Relaxed crystal structures

TlInCl2 (P4/mmm), relaxed in r2SCAN+rVV10:
{"group": "P4/mmm", "cell": {"a": 3.781, "c": 7.574}, "sites": [["In", "1a", 0, 0, 0], ["Tl", "1b", 0, 0, 0.5], ["Cl", "2h", 0.5, 0.5, 0.2493]]}

In2BrCl (Pmc21), relaxed in r2SCAN+rVV10:
{"group": "Pmc2_1", "cell": {"a": 4.282, "b": 6.347, "c": 8.793}, "sites": [["In", "2a", 0, 0.4376, 0.06], ["Cl", "2a", 0, 0.8602, 0.1631], ["In", "2b", 0.5, 0.0905, 0.9008], ["Br", "2b", 0.5, 0.6371, 0.8125]]}

In2ClF (Pmc21), relaxed in r2SCAN+rVV10:
{"group": "Pmc2_1", "cell": {"a": 3.723, "b": 5.095, "c": 10.272}, "sites": [["In", "2a", 0, 0.611, 0.07], ["F", "2a", 0, 0.8803, 0.2465], ["In", "2b", 0.5, 0.0887, 0.8858], ["Cl", "2b", 0.5, 0.6124, 0.7393]]}

MgIn2F4 (P42/mbc), relaxed in r2SCAN+rVV10:
{"group": "P4_2/mbc", "cell": {"a": 8.972, "c": 5.913}, "sites": [["Mg", "4d", 0, 0.5, 0.25], ["In", "8h", 0.1304, 0.1466, 0], ["F", "8g", 0.6572, 0.1572, 0.25], ["F", "8h", 0.0958, 0.6134, 0]]}

BeIn6F8 (F-43m), relaxed in r2SCAN+rVV10:
{"group": "F-43m", "cell": {"a": 10.707}, "sites": [["In", "24f", 0.2597, 0, 0], ["Be", "4c", 0.25, 0.25, 0.25], ["F", "16e", 0.1654, 0.1654, 0.1654], ["F", "16e", 0.8994, 0.8994, 0.8994]]}

Tl2BeIn4F8 (P-4n2), relaxed in r2SCAN+rVV10:
{"group": "P-4n2", "cell": {"a": 7.818, "c": 10.288}, "sites": [["Be", "2c", 0, 0.5, 0.25], ["Tl", "4e", 0, 0, 0.2114], ["In", "8i", 0.1962, 0.3151, -0.0097], ["F", "8i", -0.0028, 0.3362, 0.3355], ["F", "8i", 0.0547, 0.7965, 0.5931]]}

BeIn4Ga2F8 (I-4m2), relaxed in r2SCAN+rVV10:
{"group": "I-4m2", "cell": {"a": 7.598, "c": 10.069}, "sites": [["Be", "2c", 0, 0.5, 0.25], ["Ga", "4e", 0, 0, 0.2569], ["In", "8g", 0.26, 0.26, 0], ["F", "8i", 0, 0.3309, 0.1615], ["F", "8i", 0.1873, 0, 0.1125]]}

In3BrF2 (Pn-3m), relaxed in r2SCAN+rVV10:
{"group": "Pn-3m", "origin": 1, "cell": {"a": 9.269}, "sites": [["In", "12g", 0.304, 0, 0], ["Br", "4b", 0.25, 0.25, 0.25], ["F", "8e", 0.8845, 0.8845, 0.8845]]}

In3ClF2 (P213), relaxed in r2SCAN:
{"group": "P2_13", "cell": {"a": 8.368}, "sites": [["In", "12b", 0.349, 0.0279, 0.3202], ["F", "4a", 0.1466, 0.1466, 0.1466], ["F", "4a", 0.715, 0.715, 0.715], ["Cl", "4a", 0.4908, 0.4908, 0.4908]]}

In3ClF2 (P213), relaxed in r2SCAN+rVV10:
{"group": "P2_13", "cell": {"a": 8.221}, "sites": [["In", "12b", 0.0315, 0.3232, 0.3495], ["Cl", "4a", 0.4919, 0.4919, 0.4919], ["F", "4a", 0.1403, 0.1403, 0.1403], ["F", "4a", 0.7162, 0.7162, 0.7162]]}

In3ClF2 (R3), relaxed in r2SCAN+rVV10:
{"group": "R3", "cell": {"a": 11.805, "c": 14.01}, "sites": [["In", "9b", 0.012, 0.843, 0], ["In", "9b", 0.1286, 0.7491, 0.1984], ["In", "9b", 0.1605, 0.4713, 0.9772], ["In", "9b", 0.2034, 0.0921, 0.7379], ["Cl", "3a", 0, 0, 0.4678], ["Cl", "9b", 0.0071, 0.4833, 0.4574], ["F", "3a", 0, 0, 0.2474], ["F", "3a", 0, 0, 0.8212], ["F", "9b", 0.0907, 0.6909, 0.9839], ["F", "9b", 0.1472, 0.78, 0.5442]]}

In4ClF3 (R3), relaxed in r2SCAN+rVV10:
{"group": "R3", "cell": {"a": 11.599, "c": 14.122}, "sites": [["In", "9b", 0.0203, 0.8466, 0], ["In", "9b", 0.1414, 0.7435, 0.2039], ["In", "9b", 0.168, 0.4833, 0.9758], ["In", "9b", 0.2055, 0.0875, 0.7421], ["F", "3a", 0, 0, 0.3985], ["Cl", "9b", 0.004, 0.4898, 0.4558], ["F", "3a", 0, 0, 0.2217], ["F", "3a", 0, 0, 0.8252], ["F", "9b", 0.0889, 0.6843, 0.9767], ["F", "9b", 0.1547, 0.7862, 0.5484]]}

In4BrF3 (P1), relaxed in r2SCAN+rVV10:
{"group": "P1", "cell": {"a": 7.635, "b": 8.552, "c": 8.99, "alpha": 79.62, "beta": 98.6, "gamma": 103.23}, "sites": [["In", "1a", 0, 0, 0], ["In", "1a", -0.0162, 0.1708, 0.2706], ["In", "1a", 0.2074, 0.2825, 0.7452], ["In", "1a", 0.2315, 0.6728, 0.3429], ["In", "1a", 0.4716, -0.0137, 0.5449], ["In", "1a", 0.4395, 0.4876, 1.0528], ["In", "1a", 0.5159, 0.0632, 0.1781], ["In", "1a", 0.6413, 0.6446, 0.6137], ["In", "1a", 0.7491, 0.2715, 0.8709], ["In", "1a", 0.761, 0.7098, 0.1909], ["In", "1a", 0.8994, 0.3629, 0.4889], ["In", "1a", 1.0551, 0.6784, 0.8858], ["Br", "1a", 0.3507, 0.3024, 0.3856], ["Br", "1a", 0.4311, -0.074, 0.8708], ["Br", "1a", 0.9889, 0.9195, 0.5268], ["F", "1a", 0.2481, 0.5286, 0.8389], ["F", "1a", 0.2043, 0.5705, 0.1172], ["F", "1a", 0.2295, -0.0831, 0.1795], ["F", "1a", 0.2998, 0.2413, 0.009], ["F", "1a", 0.5052, 0.3713, 0.7602], ["F", "1a", 0.523, 0.7753, 0.2639], ["F", "1a", 0.7232, 0.5473, 0.4115], ["F", "1a", 0.7027, 0.1871, 0.635], ["F", "1a", 0.8762, 0.4865, 0.6849]]}

In3ClF2 (P21/m), relaxed in r2SCAN+rVV10:
{"group": "P2_1/m", "cell": {"a": 6.295, "b": 4.065, "c": 10.655, "beta": 104.71}, "sites": [["In", "2e", 0.7253, 0.25, 0.9876], ["In", "2e", 0.9488, 0.25, 0.7015], ["In", "2e", 0.4747, 0.25, 0.2785], ["F", "2e", 0.0803, 0.25, 0.9444], ["F", "2e", 0.8183, 0.25, 0.2131], ["Cl", "2e", 0.2809, 0.25, 0.5605]]}

In3ClF2 (P4/nmm), relaxed in r2SCAN+rVV10:
{"group": "P4/nmm", "origin": 1, "cell": {"a": 3.954, "c": 17.119}, "sites": [["In", "2c", 0, 0.5, 0.117], ["Cl", "2c", 0, 0.5, 0.9443], ["In", "2c", 0, 0.5, 0.726], ["In", "2c", 0, 0.5, 0.4386], ["F", "4f", 0, 0, 0.3565]]}
